Relaxed structures from a DFT study of NH3 adsorbed on W(110)

They can include metastable forms and reference structures, such as a clean host or a free molecule. Learned potentials proposed many of the starting structures, and made any amorphous part.

A slab (H3NW64), relaxed in rev-vdW-DF2 with the first 32 atoms held:
68
Lattice="10.9878 0 0 -3.6626 10.3594 0 0 0 22.5" pbc="T T F"
W 0 0 6
W 2.747 0 6
W 5.494 0 6
W 8.241 0 6
W -0.916 2.59 6
W 1.831 2.59 6
W 4.578 2.59 6
W 7.325 2.59 6
W -1.831 5.18 6
W 0.916 5.18 6
W 3.663 5.18 6
W 6.41 5.18 6
W -2.747 7.769 6
W 0 7.769 6
W 2.747 7.769 6
W 5.494 7.769 6
W 0.916 1.295 8.243
W 3.663 1.295 8.243
W 6.41 1.295 8.243
W 9.156 1.295 8.243
W 0 3.885 8.243
W 2.747 3.885 8.243
W 5.494 3.885 8.243
W 8.241 3.885 8.243
W -0.916 6.475 8.243
W 1.831 6.475 8.243
W 4.578 6.475 8.243
W 7.325 6.475 8.243
W -1.831 9.064 8.243
W 0.916 9.064 8.243
W 3.663 9.064 8.243
W 6.41 9.064 8.243
W 2.747 0.002 10.486
W 5.493 0.001 10.49
W 8.241 0 10.489
W 1.817 2.6 10.495
W 4.576 2.589 10.486
W 7.322 2.588 10.486
W 10.071 2.589 10.487
W -1.817 5.17 10.495
W 0.916 5.181 10.487
W 3.665 5.181 10.486
W 6.411 5.18 10.486
W -2.747 7.768 10.486
W 0.001 7.773 10.486
W 2.747 7.769 10.489
W 5.495 7.769 10.49
W 7.325 10.356 10.486
W 0.909 1.278 12.641
W 2.76 3.897 12.641
W 8.228 3.875 12.641
W -0.91 6.49 12.642
W 3.657 1.299 12.66
W 6.405 1.295 12.659
W 9.147 1.283 12.651
W 5.494 3.885 12.658
W 1.84 6.488 12.651
W 4.582 6.476 12.659
W 7.329 6.472 12.659
W -1.831 9.064 12.658
W 0.915 9.069 12.659
W 3.663 9.065 12.664
W 6.41 9.061 12.659
W 0.001 3.885 12.777
N 0.024 3.872 15.061
H 0.776 3.264 15.403
H -0.865 3.521 15.433
H 0.184 4.816 15.428
